Relaxed surfaces of FeGe2 (I4/mcm)

Miller indices refer to the conventional cell with roughly a = 5.9 Å, c = 5.0 Å. A slab's termination, or an adsorbate's site, needn't be the most stable one. Unless it was free, the lattice is the bulk crystal's, which may come from another functional.

A (110) slab (12 Fe and 24 Ge atoms), relaxed in r2SCAN with the first 18 atoms held:
36
Lattice="4.9179 0 0 0 8.3599 0 0 0 25.3871" pbc="T T F"
Ge 0 2.09 5.782
Ge 2.459 6.27 5.782
Fe 1.229 0 6.662
Fe 3.688 0 6.662
Fe 1.229 4.18 6.662
Fe 3.688 4.18 6.662
Ge 2.459 2.09 6.794
Ge 0 6.27 6.794
Ge 0 0.819 8.691
Ge 0 3.361 8.691
Ge 2.459 4.999 8.691
Ge 2.459 7.541 8.691
Ge 2.459 2.09 10
Ge 0 6.27 10
Fe 1.229 0 10.797
Fe 3.688 0 10.797
Fe 1.229 4.18 10.797
Fe 3.688 4.18 10.797
Ge 0 2.09 11.625
Ge 2.459 6.27 11.625
Ge 2.459 0.803 12.878
Ge 2.459 3.377 12.878
Ge 0 4.983 12.878
Ge 0 7.557 12.878
Ge 0 2.09 14.255
Ge 2.459 6.27 14.255
Fe 1.229 0 14.963
Fe 3.688 0 14.963
Fe 1.229 4.18 14.963
Fe 3.688 4.18 14.963
Ge 2.459 2.09 15.716
Ge 0 6.27 15.716
Ge 0 0.709 17.18
Ge 0 3.471 17.18
Ge 2.459 4.889 17.18
Ge 2.459 7.651 17.18

A (110) slab (12 Fe and 24 Ge atoms), relaxed in r2SCAN with the first 18 atoms held:
36
Lattice="4.9179 0 0 0 8.3599 0 0 0 25.3871" pbc="T T F"
Ge 0 0.71 5.705
Ge 0 3.47 5.705
Ge 2.459 4.89 5.705
Ge 2.459 7.65 5.705
Ge 2.459 2.09 7.171
Ge 0 6.27 7.171
Fe 1.229 0 7.919
Fe 3.688 0 7.919
Fe 1.229 4.18 7.919
Fe 3.688 4.18 7.919
Ge 0 2.09 8.645
Ge 2.459 6.27 8.645
Ge 2.459 0.797 10
Ge 2.459 3.383 10
Ge 0 4.977 10
Ge 0 7.563 10
Ge 0 2.09 11.293
Ge 2.459 6.27 11.293
Fe 1.229 0 12.075
Fe 3.688 0 12.075
Fe 1.229 4.18 12.075
Fe 3.688 4.18 12.075
Ge 2.459 2.09 12.99
Ge 0 6.27 12.99
Ge 0 0.817 14.162
Ge 0 3.363 14.162
Ge 2.459 4.996 14.162
Ge 2.459 7.543 14.162
Ge 2.459 2.09 15.896
Ge 0 6.27 15.896
Fe 1.229 0 16.186
Fe 3.688 0 16.186
Fe 1.229 4.18 16.186
Fe 3.688 4.18 16.186
Ge 0 2.09 17.04
Ge 2.459 6.27 17.04

A (110) slab with C added as an adsorbate (1 C, 24 Fe and 48 Ge atoms, net moment 0.2 μB), relaxed in r2SCAN with the first 36 atoms held:
73
Lattice="4.9179 8.3599 0 -4.9179 8.3599 0 0 0 25.3871" pbc="T T F"
Ge 0 2.09 5.782
Ge -2.459 6.27 5.782
Ge 2.459 6.27 5.782
Ge 0 10.45 5.782
Fe -1.229 4.18 6.662
Fe 1.229 4.18 6.662
Fe -3.688 8.36 6.662
Fe -1.229 8.36 6.662
Fe 1.229 8.36 6.662
Fe 3.688 8.36 6.662
Fe -1.229 12.54 6.662
Fe 1.229 12.54 6.662
Ge 0 6.27 6.794
Ge -2.459 10.45 6.794
Ge 2.459 10.45 6.794
Ge 0 14.63 6.794
Ge 0 0.819 8.691
Ge 0 3.361 8.691
Ge -2.459 4.999 8.691
Ge 2.459 4.999 8.691
Ge -2.459 7.541 8.691
Ge 2.459 7.541 8.691
Ge 0 9.179 8.691
Ge 0 11.721 8.691
Ge 0 6.27 10
Ge -2.459 10.45 10
Ge 2.459 10.45 10
Ge 0 14.63 10
Fe -1.229 4.18 10.797
Fe 1.229 4.18 10.797
Fe -3.688 8.36 10.797
Fe -1.229 8.36 10.797
Fe 1.229 8.36 10.797
Fe 3.688 8.36 10.797
Fe -1.229 12.54 10.797
Fe 1.229 12.54 10.797
Ge 0.006 2.101 11.625
Ge -2.448 6.267 11.603
Ge 2.454 6.272 11.616
Ge -0.006 10.443 11.622
Ge -0.004 4.973 12.902
Ge 0.001 7.555 12.914
Ge -2.456 9.151 12.855
Ge 2.463 9.158 12.894
Ge 2.467 11.73 12.883
Ge -2.457 11.761 12.87
Ge 0.009 13.343 12.863
Ge -0.004 15.912 12.861
Ge -0.081 2.113 14.248
Ge -2.426 6.266 14.208
Ge 2.413 6.275 14.228
Ge 0.067 10.443 14.238
Fe -1.286 8.352 14.939
Fe 3.682 8.365 14.919
Fe -1.182 12.505 14.929
Fe 1.27 12.547 14.915
Fe -1.2 4.204 14.979
Fe -3.722 8.329 14.984
Fe 1.26 4.208 15.106
Fe 1.224 8.386 15.058
Ge -2.468 10.444 15.467
Ge -0.137 14.596 15.617
Ge 0.05 6.309 15.93
Ge 2.6 10.49 15.935
C 1.031 7.673 16.988
Ge -2.542 7.622 17.147
Ge -0.071 0.756 17.153
Ge -2.494 4.862 17.16
Ge -0.308 9.088 17.22
Ge 0.182 11.775 17.151
Ge -2.113 13.09 17.242
Ge -0.255 3.437 17.304
Ge 2.935 7.41 17.314

A (110) slab with C added as an adsorbate (1 C, 24 Fe and 48 Ge atoms, net moment 0.4 μB), relaxed in r2SCAN with the first 36 atoms held:
73
Lattice="4.9179 8.3599 0 -4.9179 8.3599 0 0 0 25.3871" pbc="T T F"
Ge 0 0.71 5.705
Ge 0 3.47 5.705
Ge -2.459 4.89 5.705
Ge 2.459 4.89 5.705
Ge -2.459 7.65 5.705
Ge 2.459 7.65 5.705
Ge 0 9.07 5.705
Ge 0 11.83 5.705
Ge 0 6.27 7.171
Ge -2.459 10.45 7.171
Ge 2.459 10.45 7.171
Ge 0 14.63 7.171
Fe -1.229 4.18 7.919
Fe 1.229 4.18 7.919
Fe -3.688 8.36 7.919
Fe -1.229 8.36 7.919
Fe 1.229 8.36 7.919
Fe 3.688 8.36 7.919
Fe -1.229 12.54 7.919
Fe 1.229 12.54 7.919
Ge 0 2.09 8.645
Ge -2.459 6.27 8.645
Ge 2.459 6.27 8.645
Ge 0 10.45 8.645
Ge 0 4.977 10
Ge 0 7.563 10
Ge -2.459 9.157 10
Ge 2.459 9.157 10
Ge -2.459 11.743 10
Ge 2.459 11.743 10
Ge 0 13.337 10
Ge 0 15.923 10
Ge 0 2.09 11.293
Ge -2.459 6.27 11.293
Ge 2.459 6.27 11.293
Ge 0 10.45 11.293
Fe -1.231 4.194 12.074
Fe 1.228 4.181 12.098
Fe 1.235 8.342 12.085
Fe 3.683 8.342 12.085
Fe -3.694 8.364 12.093
Fe -1.224 8.364 12.093
Fe -1.228 12.541 12.098
Fe 1.231 12.554 12.074
Ge 2.459 10.454 12.692
Ge -0.011 6.271 13.011
Ge -2.459 10.447 12.977
Ge 0.011 14.631 13.011
Ge -0.049 0.827 14.162
Ge -0.09 3.36 14.178
Ge -2.459 4.97 14.189
Ge 2.459 5.014 14.174
Ge -2.459 7.529 14.174
Ge 2.459 7.585 14.227
Ge 0.049 9.187 14.162
Ge 0.09 11.719 14.178
Ge -2.459 10.439 15.581
Ge 0.062 6.299 15.833
Ge -0.062 14.659 15.833
Fe -1.227 4.208 16.249
Fe 1.246 4.157 16.176
Fe -3.686 8.385 16.196
Fe -1.232 8.385 16.196
Fe 1.223 8.436 16.207
Fe 3.695 8.436 16.207
Fe -1.246 12.517 16.176
Fe 1.227 12.568 16.249
Ge 2.459 10.497 16.426
Ge 0.132 2.101 17.037
Ge -2.459 6.317 16.995
Ge -0.132 10.461 17.037
C 2.459 4.976 17.243
Ge 2.459 6.891 17.52

A (110) slab with C added as an adsorbate (1 C, 24 Fe and 48 Ge atoms, net moment 0.9 μB), relaxed in r2SCAN with the first 36 atoms held:
73
Lattice="4.9179 8.3599 0 -4.9179 8.3599 0 0 0 25.3871" pbc="T T F"
Ge 0 2.09 5.782
Ge -2.459 6.27 5.782
Ge 2.459 6.27 5.782
Ge 0 10.45 5.782
Fe -1.229 4.18 6.662
Fe 1.229 4.18 6.662
Fe -3.688 8.36 6.662
Fe -1.229 8.36 6.662
Fe 1.229 8.36 6.662
Fe 3.688 8.36 6.662
Fe -1.229 12.54 6.662
Fe 1.229 12.54 6.662
Ge 0 6.27 6.794
Ge -2.459 10.45 6.794
Ge 2.459 10.45 6.794
Ge 0 14.63 6.794
Ge 0 0.819 8.691
Ge 0 3.361 8.691
Ge -2.459 4.999 8.691
Ge 2.459 4.999 8.691
Ge -2.459 7.541 8.691
Ge 2.459 7.541 8.691
Ge 0 9.179 8.691
Ge 0 11.721 8.691
Ge 0 6.27 10
Ge -2.459 10.45 10
Ge 2.459 10.45 10
Ge 0 14.63 10
Fe -1.229 4.18 10.797
Fe 1.229 4.18 10.797
Fe -3.688 8.36 10.797
Fe -1.229 8.36 10.797
Fe 1.229 8.36 10.797
Fe 3.688 8.36 10.797
Fe -1.229 12.54 10.797
Fe 1.229 12.54 10.797
Ge 0 2.102 11.623
Ge -2.449 6.265 11.625
Ge 2.434 6.267 11.624
Ge 0.009 10.446 11.61
Ge 0.003 4.969 12.92
Ge -0.008 7.562 12.923
Ge -2.464 9.169 12.875
Ge 2.448 9.17 12.873
Ge -2.459 11.729 12.878
Ge 2.462 11.745 12.877
Ge 0.008 13.343 12.868
Ge 0.013 15.891 12.856
Ge -0.027 10.432 14.206
Ge 0.06 2.079 14.258
Ge -2.409 6.262 14.27
Ge 2.422 6.264 14.252
Fe -3.71 8.346 14.865
Fe 3.69 8.344 14.883
Fe -1.207 12.548 14.917
Fe 1.23 12.5 14.931
Fe 1.265 4.162 14.967
Fe -1.288 8.395 15.004
Fe 1.26 8.38 14.968
Fe -1.238 4.155 15.109
Ge 2.398 10.423 15.701
Ge 0.167 14.618 15.805
Ge -2.467 10.464 15.906
Ge 0.075 5.985 16.091
C -0.042 7.891 16.352
Ge 0.093 0.663 17.073
Ge -0.053 11.773 17.129
Ge 2.569 4.826 17.191
Ge -2.735 4.928 17.208
Ge 2.955 7.489 17.189
Ge -2.663 7.659 17.169
Ge 0.332 3.292 17.298
Ge 0.967 9.079 17.558

A (110) slab (24 Fe and 48 Ge atoms), relaxed in r2SCAN with the first 36 atoms held:
72
Lattice="4.9179 8.3599 0 -4.9179 8.3599 0 0 0 25.3871" pbc="T T F"
Ge 0 0.71 5.705
Ge 0 3.47 5.705
Ge -2.459 4.89 5.705
Ge 2.459 4.89 5.705
Ge -2.459 7.65 5.705
Ge 2.459 7.65 5.705
Ge 0 9.07 5.705
Ge 0 11.83 5.705
Ge 0 6.27 7.171
Ge -2.459 10.45 7.171
Ge 2.459 10.45 7.171
Ge 0 14.63 7.171
Fe -1.229 4.18 7.919
Fe 1.229 4.18 7.919
Fe -3.688 8.36 7.919
Fe -1.229 8.36 7.919
Fe 1.229 8.36 7.919
Fe 3.688 8.36 7.919
Fe -1.229 12.54 7.919
Fe 1.229 12.54 7.919
Ge 0 2.09 8.645
Ge -2.459 6.27 8.645
Ge 2.459 6.27 8.645
Ge 0 10.45 8.645
Ge 0 4.977 10
Ge 0 7.563 10
Ge -2.459 9.157 10
Ge 2.459 9.157 10
Ge -2.459 11.743 10
Ge 2.459 11.743 10
Ge 0 13.337 10
Ge 0 15.923 10
Ge 0 2.09 11.293
Ge -2.459 6.27 11.293
Ge 2.459 6.27 11.293
Ge 0 10.45 11.293
Fe -1.227 4.189 12.082
Fe 1.226 4.177 12.098
Fe -3.692 8.363 12.098
Fe -1.226 8.363 12.098
Fe 1.227 8.351 12.082
Fe 3.691 8.351 12.082
Fe -1.226 12.537 12.098
Fe 1.227 12.548 12.082
Ge 2.459 10.45 12.671
Ge 0 6.27 13.016
Ge -2.459 10.45 13.018
Ge 0 14.63 13.016
Ge -0.056 0.828 14.189
Ge -0.056 3.352 14.189
Ge -2.459 4.948 14.192
Ge 2.459 5.021 14.172
Ge -2.459 7.519 14.172
Ge 2.459 7.593 14.191
Ge 0.056 9.188 14.189
Ge 0.056 11.712 14.189
Ge -2.459 10.45 15.71
Ge 0 6.27 15.832
Ge 0 14.63 15.832
Fe -1.237 4.171 16.237
Fe 1.235 4.176 16.181
Fe -3.683 8.364 16.181
Fe -1.235 8.364 16.181
Fe 1.237 8.369 16.237
Fe 3.681 8.369 16.237
Fe -1.235 12.536 16.181
Fe 1.237 12.531 16.237
Ge 2.459 10.45 16.455
Ge -2.459 6.286 17.03
Ge 2.459 6.254 17.03
Ge 0.124 2.09 17.084
Ge -0.124 10.45 17.084

A (110) slab (24 Fe and 48 Ge atoms), relaxed in r2SCAN with the first 36 atoms held:
72
Lattice="4.9179 8.3599 0 -4.9179 8.3599 0 0 0 25.3871" pbc="T T F"
Ge 0 2.09 5.782
Ge -2.459 6.27 5.782
Ge 2.459 6.27 5.782
Ge 0 10.45 5.782
Fe -1.229 4.18 6.662
Fe 1.229 4.18 6.662
Fe -3.688 8.36 6.662
Fe -1.229 8.36 6.662
Fe 1.229 8.36 6.662
Fe 3.688 8.36 6.662
Fe -1.229 12.54 6.662
Fe 1.229 12.54 6.662
Ge 0 6.27 6.794
Ge -2.459 10.45 6.794
Ge 2.459 10.45 6.794
Ge 0 14.63 6.794
Ge 0 0.819 8.691
Ge 0 3.361 8.691
Ge -2.459 4.999 8.691
Ge 2.459 4.999 8.691
Ge -2.459 7.541 8.691
Ge 2.459 7.541 8.691
Ge 0 9.179 8.691
Ge 0 11.721 8.691
Ge 0 6.27 10
Ge -2.459 10.45 10
Ge 2.459 10.45 10
Ge 0 14.63 10
Fe -1.229 4.18 10.797
Fe 1.229 4.18 10.797
Fe -3.688 8.36 10.797
Fe -1.229 8.36 10.797
Fe 1.229 8.36 10.797
Fe 3.688 8.36 10.797
Fe -1.229 12.54 10.797
Fe 1.229 12.54 10.797
Ge 0.019 2.092 11.624
Ge -2.44 6.272 11.625
Ge 2.441 6.267 11.624
Ge -0.018 10.447 11.624
Ge -0.006 4.967 12.886
Ge 0.006 7.574 12.888
Ge -2.463 9.145 12.888
Ge 2.466 9.17 12.869
Ge 2.453 11.728 12.869
Ge -2.45 11.752 12.887
Ge 0.007 13.35 12.87
Ge -0.005 15.908 12.869
Ge -0.048 2.083 14.247
Ge -2.508 6.264 14.248
Ge 2.513 6.273 14.248
Ge 0.051 10.453 14.249
Fe 3.69 8.359 14.891
Fe 1.232 12.539 14.893
Fe -1.238 4.168 14.961
Fe -3.696 8.348 14.963
Fe 1.24 8.368 14.965
Fe -1.219 12.548 14.964
Fe 1.23 4.178 15.102
Fe -1.227 8.358 15.106
Ge 0.002 6.268 15.564
Ge -2.458 10.447 15.568
Ge 2.464 10.448 15.879
Ge 0.003 14.63 15.88
Ge -0.123 0.682 17.152
Ge -0.278 3.387 17.213
Ge -2.582 4.861 17.153
Ge 2.741 4.969 17.216
Ge -2.739 7.57 17.224
Ge 2.59 7.673 17.151
Ge 0.294 9.151 17.223
Ge 0.129 11.857 17.155

A (110) slab with O added as an adsorbate (24 Fe, 48 Ge and 1 O atoms), relaxed in r2SCAN with the first 36 atoms held:
73
Lattice="4.9179 8.3599 0 -4.9179 8.3599 0 0 0 25.3871" pbc="T T F"
Ge 0 2.09 5.782
Ge -2.459 6.27 5.782
Ge 2.459 6.27 5.782
Ge 0 10.45 5.782
Fe -1.229 4.18 6.662
Fe 1.229 4.18 6.662
Fe -3.688 8.36 6.662
Fe -1.229 8.36 6.662
Fe 1.229 8.36 6.662
Fe 3.688 8.36 6.662
Fe -1.229 12.54 6.662
Fe 1.229 12.54 6.662
Ge 0 6.27 6.794
Ge -2.459 10.45 6.794
Ge 2.459 10.45 6.794
Ge 0 14.63 6.794
Ge 0 0.819 8.691
Ge 0 3.361 8.691
Ge -2.459 4.999 8.691
Ge 2.459 4.999 8.691
Ge -2.459 7.541 8.691
Ge 2.459 7.541 8.691
Ge 0 9.179 8.691
Ge 0 11.721 8.691
Ge 0 6.27 10
Ge -2.459 10.45 10
Ge 2.459 10.45 10
Ge 0 14.63 10
Fe -1.229 4.18 10.797
Fe 1.229 4.18 10.797
Fe -3.688 8.36 10.797
Fe -1.229 8.36 10.797
Fe 1.229 8.36 10.797
Fe 3.688 8.36 10.797
Fe -1.229 12.54 10.797
Fe 1.229 12.54 10.797
Ge -0.003 2.087 11.616
Ge 2.469 6.27 11.61
Ge -0.003 10.453 11.616
Ge -2.469 6.27 11.662
Ge -0.011 4.973 12.868
Ge -0.012 7.566 12.868
Ge -2.46 9.154 12.905
Ge 2.454 9.177 12.877
Ge -2.464 11.723 12.877
Ge 2.458 11.746 12.905
Ge 0.008 13.335 12.875
Ge 0.008 15.925 12.875
Ge 0.005 2.076 14.239
Ge 2.445 6.27 14.198
Ge 0.003 10.464 14.239
Ge -2.432 6.27 14.309
Fe 1.215 4.213 14.916
Fe 1.215 8.326 14.916
Fe 3.678 8.332 14.906
Fe -1.24 12.568 14.905
Fe -1.222 4.126 14.97
Fe -1.222 8.413 14.97
Fe -3.687 8.377 15.054
Fe 1.231 12.522 15.054
Ge 0.017 14.63 15.594
Ge -0.132 6.27 15.719
Ge 2.501 10.343 15.819
Ge -2.416 10.557 15.824
Ge 0.278 3.333 17.132
Ge 2.44 4.892 17.142
Ge 2.44 7.649 17.143
Ge 0.277 9.207 17.132
Ge -0.194 0.665 17.171
Ge -0.195 11.874 17.171
Ge -2.029 4.537 17.428
O -1.116 6.269 17.37
Ge -2.029 8.003 17.427

A (110) slab with O added as an adsorbate (24 Fe, 48 Ge and 1 O atoms, net moment 1.1 μB), relaxed in r2SCAN with the first 36 atoms held:
73
Lattice="4.9179 8.3599 0 -4.9179 8.3599 0 0 0 25.3871" pbc="T T F"
Ge 0 0.71 5.705
Ge 0 3.47 5.705
Ge -2.459 4.89 5.705
Ge 2.459 4.89 5.705
Ge -2.459 7.65 5.705
Ge 2.459 7.65 5.705
Ge 0 9.07 5.705
Ge 0 11.83 5.705
Ge 0 6.27 7.171
Ge -2.459 10.45 7.171
Ge 2.459 10.45 7.171
Ge 0 14.63 7.171
Fe -1.229 4.18 7.919
Fe 1.229 4.18 7.919
Fe -3.688 8.36 7.919
Fe -1.229 8.36 7.919
Fe 1.229 8.36 7.919
Fe 3.688 8.36 7.919
Fe -1.229 12.54 7.919
Fe 1.229 12.54 7.919
Ge 0 2.09 8.645
Ge -2.459 6.27 8.645
Ge 2.459 6.27 8.645
Ge 0 10.45 8.645
Ge 0 4.977 10
Ge 0 7.563 10
Ge -2.459 9.157 10
Ge 2.459 9.157 10
Ge -2.459 11.743 10
Ge 2.459 11.743 10
Ge 0 13.337 10
Ge 0 15.923 10
Ge 0 2.09 11.293
Ge -2.459 6.27 11.293
Ge 2.459 6.27 11.293
Ge 0 10.45 11.293
Fe -1.228 4.165 12.093
Fe 1.228 4.165 12.093
Fe -3.686 8.362 12.101
Fe -1.231 8.371 12.084
Fe 1.231 8.371 12.084
Fe 3.686 8.362 12.101
Fe -1.236 12.543 12.098
Fe 1.236 12.543 12.098
Ge 0 6.267 12.676
Ge -2.454 10.45 13.008
Ge 2.455 10.45 13.008
Ge 0 14.631 12.99
Ge 0 0.811 14.158
Ge 0 3.389 14.229
Ge -2.433 5.015 14.171
Ge 2.433 5.015 14.171
Ge -2.413 7.536 14.196
Ge 2.413 7.537 14.196
Ge 0 9.133 14.176
Ge 0 11.7 14.169
Ge 0 14.619 15.629
Ge -2.458 10.48 15.745
Ge 2.458 10.48 15.745
Fe -1.244 4.217 16.204
Fe 1.244 4.217 16.204
Fe -3.675 8.352 16.225
Fe -1.216 8.366 16.216
Fe 1.216 8.366 16.216
Fe 3.674 8.352 16.225
Fe -1.223 12.553 16.189
Fe 1.222 12.553 16.189
Ge 0 6.287 16.403
Ge 0 10.475 17.009
Ge -2.564 6.249 17.099
Ge 2.564 6.249 17.099
Ge 0 2.636 17.443
O 0 0.81 17.462
